Relaxed structures from a DFT study of CH4 adsorbed on bare rutile TiO2(110)

They can include metastable forms and reference structures, such as a clean host or a free molecule. Learned potentials proposed many of the starting structures, and made any amorphous part.

A slab (CH16O78Ti36), relaxed in r2SCAN+rVV10 with the first 54 atoms held:
131
Lattice="10.9719 0 0 3.3121 10.4601 0 0 0 27" pbc="T T F"
H 0.693 0.504 5
H 3.074 2.247 5
H 5.455 3.991 5
H 7.835 5.734 5
H 10.216 7.477 5
H 12.597 9.221 5
H 6.201 1.511 5.433
O 2.484 1.582 5.391
O 4.865 3.325 5.391
H 8.581 3.255 5.433
H 10.962 4.998 5.433
O 7.245 5.068 5.391
H 2.371 6.741 5.433
O 9.626 6.812 5.391
H 4.751 8.485 5.433
O 12.007 8.555 5.391
H 7.132 10.228 5.433
O 3.415 10.299 5.391
O 6.676 0.872 6.001
O 9.057 2.615 6.001
O 11.438 4.358 6.001
O 2.846 6.102 6.001
O 5.227 7.845 6.001
O 7.608 9.588 6.001
Ti 0 0 7.27
Ti 5.486 0 7.27
O 9.032 0.152 7.27
O 4.321 1.591 7.27
Ti 2.381 1.743 7.27
Ti 7.867 1.743 7.27
O 11.413 1.895 7.27
O 6.701 3.335 7.27
Ti 4.761 3.487 7.27
Ti 10.247 3.487 7.27
O 2.821 3.639 7.27
O 9.082 5.078 7.27
Ti 1.656 5.23 7.27
Ti 7.142 5.23 7.27
O 5.202 5.382 7.27
O 11.463 6.821 7.27
Ti 4.037 6.973 7.27
Ti 9.523 6.973 7.27
O 7.583 7.125 7.27
O 2.871 8.565 7.27
Ti 6.417 8.717 7.27
Ti 11.903 8.717 7.27
O 9.963 8.869 7.27
O 5.252 10.308 7.27
O 6.676 0.872 8.538
O 9.057 2.615 8.538
O 11.438 4.358 8.538
O 2.846 6.102 8.538
O 5.227 7.845 8.538
O 7.608 9.588 8.538
O 2.397 1.727 9.308
O 4.783 3.475 9.306
O 7.163 5.218 9.307
O 9.543 6.96 9.306
O 11.929 8.707 9.308
O 3.333 10.448 9.313
Ti 1.227 0.83 10.48
Ti 3.609 2.574 10.461
O 2.433 4.179 10.55
Ti 5.992 4.319 10.468
Ti 8.374 6.064 10.468
Ti 10.757 7.809 10.461
O 9.576 9.409 10.55
Ti 13.139 9.553 10.48
O 8.644 0.693 10.556
O 4.74 1.029 10.561
O 11.024 2.436 10.556
O 7.12 2.773 10.562
O 9.502 4.517 10.562
O 4.814 5.921 10.551
O 11.883 6.26 10.561
O 7.196 7.665 10.551
O 3.291 8.002 10.567
O 5.672 9.746 10.567
Ti 6.708 0.838 10.685
Ti 9.089 2.582 10.686
Ti 11.47 4.325 10.686
Ti 2.879 6.067 10.685
Ti 5.26 7.811 10.686
Ti 7.641 9.554 10.685
O 2.401 1.74 11.84
O 4.776 3.479 11.844
O 7.157 5.223 11.846
O 9.538 6.966 11.844
O 11.913 8.706 11.842
O 3.327 10.452 11.863
O 6.693 0.856 12.528
O 9.072 2.604 12.527
O 11.457 4.346 12.528
O 2.868 6.079 12.528
O 5.253 7.82 12.528
O 7.634 9.568 12.528
Ti 2.399 1.732 13.634
Ti 4.778 3.474 13.638
Ti 7.16 5.218 13.64
Ti 9.541 6.962 13.638
Ti 11.92 8.704 13.636
Ti 3.33 10.448 13.674
O 9.069 0.095 13.948
O 11.467 1.851 13.943
O 2.854 8.582 13.939
O 5.253 10.338 13.936
O 4.313 1.62 13.958
Ti 7.881 1.732 14.01
O 6.691 3.363 13.961
Ti 10.265 3.477 14.01
O 2.872 3.587 13.967
O 9.07 5.104 13.961
Ti 1.674 5.217 14.015
O 5.251 5.329 13.969
O 11.449 6.846 13.959
Ti 4.055 6.956 14.01
O 7.63 7.071 13.97
Ti 6.439 8.703 14.01
O 10.009 8.813 13.967
Ti 8.816 10.447 14.015
O 6.696 0.859 15.077
O 9.083 2.591 15.075
O 11.455 4.343 15.077
O 2.863 6.093 15.077
O 5.235 7.845 15.075
O 7.621 9.579 15.077
H 10.425 0.705 16.125
H 3.847 9.684 16.119
C 0.117 0.052 16.696
H 0.936 0.649 17.092
H 13.822 10.085 17.512

A slab (CH16O78Ti36), relaxed in r2SCAN+rVV10 with the first 54 atoms held:
131
Lattice="10.9719 0 0 3.3121 10.4601 0 0 0 27" pbc="T T F"
H 0.693 0.504 5
H 3.074 2.247 5
H 5.455 3.991 5
H 7.835 5.734 5
H 10.216 7.477 5
H 12.597 9.221 5
H 6.201 1.511 5.433
O 2.484 1.582 5.391
O 4.865 3.325 5.391
H 8.581 3.255 5.433
H 10.962 4.998 5.433
O 7.245 5.068 5.391
H 2.371 6.741 5.433
O 9.626 6.812 5.391
H 4.751 8.485 5.433
O 12.007 8.555 5.391
H 7.132 10.228 5.433
O 3.415 10.299 5.391
O 6.676 0.872 6.001
O 9.057 2.615 6.001
O 11.438 4.358 6.001
O 2.846 6.102 6.001
O 5.227 7.845 6.001
O 7.608 9.588 6.001
Ti 0 0 7.27
Ti 5.486 0 7.27
O 9.032 0.152 7.27
O 4.321 1.591 7.27
Ti 2.381 1.743 7.27
Ti 7.867 1.743 7.27
O 11.413 1.895 7.27
O 6.701 3.335 7.27
Ti 4.761 3.487 7.27
Ti 10.247 3.487 7.27
O 2.821 3.639 7.27
O 9.082 5.078 7.27
Ti 1.656 5.23 7.27
Ti 7.142 5.23 7.27
O 5.202 5.382 7.27
O 11.463 6.821 7.27
Ti 4.037 6.973 7.27
Ti 9.523 6.973 7.27
O 7.583 7.125 7.27
O 2.871 8.565 7.27
Ti 6.417 8.717 7.27
Ti 11.903 8.717 7.27
O 9.963 8.869 7.27
O 5.252 10.308 7.27
O 6.676 0.872 8.538
O 9.057 2.615 8.538
O 11.438 4.358 8.538
O 2.846 6.102 8.538
O 5.227 7.845 8.538
O 7.608 9.588 8.538
O 2.397 1.728 9.309
O 4.782 3.475 9.306
O 7.162 5.218 9.308
O 9.542 6.961 9.306
O 11.928 8.708 9.308
O 3.332 10.448 9.314
Ti 1.225 0.833 10.48
Ti 3.607 2.576 10.461
Ti 5.99 4.322 10.468
Ti 8.372 6.066 10.468
Ti 10.755 7.811 10.461
Ti 13.137 9.555 10.48
O 8.644 0.693 10.557
O 4.739 1.03 10.561
O 11.024 2.436 10.556
O 7.119 2.773 10.561
O 2.433 4.179 10.55
O 9.501 4.518 10.561
O 4.814 5.922 10.551
O 11.882 6.26 10.561
O 7.196 7.666 10.551
O 3.291 8.003 10.567
O 9.576 9.41 10.55
O 5.671 9.746 10.567
Ti 6.707 0.84 10.686
Ti 9.087 2.584 10.686
Ti 11.469 4.327 10.685
Ti 2.878 6.069 10.685
Ti 5.259 7.813 10.686
Ti 7.639 9.556 10.685
O 2.401 1.74 11.842
O 4.776 3.48 11.844
O 7.157 5.223 11.846
O 9.538 6.967 11.844
O 11.913 8.706 11.841
O 3.328 10.453 11.863
O 6.692 0.857 12.528
O 9.072 2.605 12.528
O 11.457 4.346 12.528
O 2.868 6.079 12.528
O 5.252 7.821 12.528
O 7.632 9.569 12.528
Ti 2.399 1.733 13.636
Ti 4.778 3.475 13.638
Ti 7.159 5.219 13.64
Ti 9.541 6.963 13.638
Ti 11.92 8.705 13.635
Ti 3.329 10.449 13.674
O 9.069 0.096 13.944
O 11.466 1.852 13.946
O 2.854 8.582 13.937
O 5.251 10.339 13.94
O 4.312 1.621 13.959
Ti 7.881 1.732 14.011
O 6.691 3.363 13.962
Ti 10.265 3.479 14.01
O 2.872 3.588 13.967
O 9.069 5.105 13.962
Ti 1.674 5.218 14.015
O 5.251 5.33 13.969
O 11.448 6.847 13.959
Ti 4.054 6.958 14.01
O 7.63 7.071 13.969
Ti 6.439 8.704 14.01
O 10.008 8.814 13.967
Ti 8.816 10.448 14.015
O 6.696 0.859 15.077
O 9.083 2.592 15.075
O 11.455 4.344 15.077
O 2.862 6.095 15.077
O 5.235 7.846 15.075
O 7.622 9.579 15.077
H 10.481 0.754 16.122
H 3.891 9.724 16.116
C 14.228 10.395 16.698
H 13.419 9.814 17.137
H 0.558 0.372 17.483

A slab (CH16O78Ti36), relaxed in r2SCAN+rVV10 with the first 54 atoms held:
131
Lattice="10.9719 0 0 3.3121 10.4601 0 0 0 27" pbc="T T F"
H 0.693 0.504 5
H 3.074 2.247 5
H 5.455 3.991 5
H 7.835 5.734 5
H 10.216 7.477 5
H 12.597 9.221 5
H 6.201 1.511 5.433
O 2.484 1.582 5.391
O 4.865 3.325 5.391
H 8.581 3.255 5.433
H 10.962 4.998 5.433
O 7.245 5.068 5.391
H 2.371 6.741 5.433
O 9.626 6.812 5.391
H 4.751 8.485 5.433
O 12.007 8.555 5.391
H 7.132 10.228 5.433
O 3.415 10.299 5.391
O 6.676 0.872 6.001
O 9.057 2.615 6.001
O 11.438 4.358 6.001
O 2.846 6.102 6.001
O 5.227 7.845 6.001
O 7.608 9.588 6.001
Ti 0 0 7.27
Ti 5.486 0 7.27
O 9.032 0.152 7.27
O 4.321 1.591 7.27
Ti 2.381 1.743 7.27
Ti 7.867 1.743 7.27
O 11.413 1.895 7.27
O 6.701 3.335 7.27
Ti 4.761 3.487 7.27
Ti 10.247 3.487 7.27
O 2.821 3.639 7.27
O 9.082 5.078 7.27
Ti 1.656 5.23 7.27
Ti 7.142 5.23 7.27
O 5.202 5.382 7.27
O 11.463 6.821 7.27
Ti 4.037 6.973 7.27
Ti 9.523 6.973 7.27
O 7.583 7.125 7.27
O 2.871 8.565 7.27
Ti 6.417 8.717 7.27
Ti 11.903 8.717 7.27
O 9.963 8.869 7.27
O 5.252 10.308 7.27
O 6.676 0.872 8.538
O 9.057 2.615 8.538
O 11.438 4.358 8.538
O 2.846 6.102 8.538
O 5.227 7.845 8.538
O 7.608 9.588 8.538
O 2.397 1.728 9.309
O 4.782 3.475 9.306
O 7.162 5.218 9.308
O 9.542 6.96 9.306
O 11.928 8.708 9.308
O 3.332 10.448 9.313
Ti 1.225 0.833 10.48
Ti 3.607 2.576 10.462
Ti 5.99 4.322 10.468
Ti 8.372 6.066 10.468
Ti 10.755 7.811 10.461
Ti 13.137 9.555 10.48
O 8.644 0.693 10.557
O 4.739 1.029 10.561
O 11.024 2.436 10.556
O 7.119 2.773 10.562
O 2.433 4.179 10.55
O 9.501 4.517 10.562
O 4.814 5.922 10.551
O 11.882 6.26 10.561
O 7.196 7.666 10.551
O 3.291 8.003 10.568
O 9.576 9.409 10.55
O 5.671 9.746 10.567
Ti 6.707 0.84 10.686
Ti 9.087 2.584 10.687
Ti 11.469 4.327 10.685
Ti 2.877 6.069 10.686
Ti 5.259 7.813 10.686
Ti 7.639 9.556 10.685
O 2.4 1.74 11.842
O 4.776 3.479 11.844
O 7.157 5.223 11.846
O 9.538 6.967 11.844
O 11.913 8.706 11.841
O 3.328 10.453 11.862
O 6.692 0.857 12.529
O 9.072 2.605 12.528
O 11.457 4.346 12.529
O 2.868 6.079 12.529
O 5.253 7.821 12.528
O 7.633 9.569 12.529
Ti 2.399 1.732 13.636
Ti 4.778 3.475 13.639
Ti 7.16 5.219 13.641
Ti 9.541 6.963 13.638
Ti 11.92 8.705 13.635
Ti 3.329 10.448 13.674
O 9.068 0.096 13.944
O 11.466 1.851 13.947
O 2.854 8.582 13.936
O 5.252 10.338 13.939
O 4.312 1.621 13.959
Ti 7.882 1.732 14.011
O 6.691 3.363 13.962
Ti 10.265 3.478 14.01
O 2.872 3.587 13.967
O 9.069 5.105 13.962
Ti 1.674 5.218 14.016
O 5.251 5.329 13.97
O 11.449 6.847 13.959
Ti 4.055 6.958 14.011
O 7.63 7.071 13.97
Ti 6.439 8.703 14.01
O 10.008 8.813 13.967
Ti 8.816 10.448 14.016
O 6.696 0.859 15.077
O 9.083 2.592 15.075
O 11.455 4.344 15.077
O 2.862 6.095 15.077
O 5.235 7.846 15.075
O 7.622 9.579 15.077
H 10.474 0.738 16.124
H 3.897 9.717 16.119
C 14.22 10.377 16.699
H 13.411 9.784 17.121
H 0.534 0.353 17.497
